Relaxed structures: Fm-3m Cu(100) on Cmcm LaRh(010)

5 cells of Cu(100) on 2 of LaRh(010), with [031] along [10-1]; the film is strained by +2.7% and −0.6% in the plane and −1.4% along its normal. The learned potential PET-MAD placed the film on the substrate, for up to three pairs of terminations. DFT then relaxed up to 6 Å on each side of the interface, with the rest of the substrate held and the rest of the film rigid, and the same atoms of each slab alone.

The interface (Cu35La8Rh8), relaxed in r2SCAN+rVV10:
51
Lattice="3.966 4.0978 0 -3.966 4.0978 0 0 0 34.56" pbc="T T F"
La -1.988 5.126 6.642
La 1.978 5.126 6.642
Rh -0.012 3.072 7.215
Rh -0.012 7.17 7.215
Rh -0.001 1.025 9.22
Rh 0 5.122 9.22
La -1.988 3.076 9.744
La 1.978 3.076 9.744
La -0.013 1.017 12.236
La 0.001 5.123 12.227
Rh 1.969 2.969 12.867
Rh -1.987 3.18 12.881
Rh 1.966 5.114 14.819
La -0.014 3.072 15.229
La -0.032 7.141 15.253
Rh -2.023 5.093 15.503
Cu 1.94 5.074 17.433
Cu 1.253 2.604 17.697
Cu -1.347 3.437 17.687
Cu -3.581 4.407 17.684
Cu -0.475 5.739 17.677
Cu -0.479 1.83 19.372
Cu 2.776 3.477 19.354
Cu 0.386 4.215 19.368
Cu 1.098 6.666 19.354
Cu -2.026 5.069 19.46
Cu 1.156 2.623 21.133
Cu -1.246 3.42 21.134
Cu -3.622 4.257 21.139
Cu 1.937 5.07 21.135
Cu -0.436 5.885 21.139
Cu -0.442 1.792 22.893
Cu 2.73 3.431 22.893
Cu 0.351 4.251 22.893
Cu -2.029 5.07 22.893
Cu 1.144 6.71 22.893
Cu 1.144 2.611 24.621
Cu -1.236 3.431 24.621
Cu -3.616 4.251 24.621
Cu 1.937 5.07 24.621
Cu -0.443 5.89 24.621
Cu -0.444 1.79 26.377
Cu 2.729 3.429 26.377
Cu 0.35 4.248 26.377
Cu -2.03 5.068 26.377
Cu 1.143 6.707 26.377
Cu 1.144 2.608 28.07
Cu -1.236 3.428 28.07
Cu -3.616 4.248 28.07
Cu 1.937 5.067 28.07
Cu -0.443 5.887 28.07

The strained slab of Fm-3m Cu(100) alone (Cu35), relaxed in r2SCAN+rVV10:
35
Lattice="3.966 4.0978 0 -3.966 4.0978 0 0 0 24" pbc="T T F"
Cu 1.141 2.603 6.794
Cu -1.239 3.422 6.794
Cu -3.618 4.242 6.794
Cu 1.934 5.061 6.794
Cu -0.445 5.881 6.794
Cu -0.446 1.783 8.492
Cu 2.727 3.423 8.492
Cu 0.348 4.242 8.492
Cu -2.032 5.062 8.492
Cu 1.141 6.701 8.492
Cu 1.141 2.603 10.247
Cu -1.239 3.423 10.247
Cu -3.618 4.242 10.247
Cu 1.934 5.062 10.247
Cu -0.445 5.882 10.247
Cu -0.445 1.784 11.998
Cu 2.728 3.423 11.998
Cu 0.348 4.243 11.998
Cu -2.031 5.062 11.998
Cu 1.141 6.701 11.998
Cu 1.141 2.603 13.725
Cu -1.239 3.423 13.725
Cu -3.618 4.242 13.725
Cu 1.934 5.062 13.725
Cu -0.446 5.881 13.725
Cu -0.447 1.782 15.481
Cu 2.726 3.421 15.481
Cu 0.347 4.24 15.481
Cu -2.033 5.06 15.481
Cu 1.14 6.699 15.481
Cu 1.141 2.6 17.174
Cu -1.239 3.42 17.174
Cu -3.619 4.239 17.174
Cu 1.934 5.059 17.174
Cu -0.446 5.878 17.174
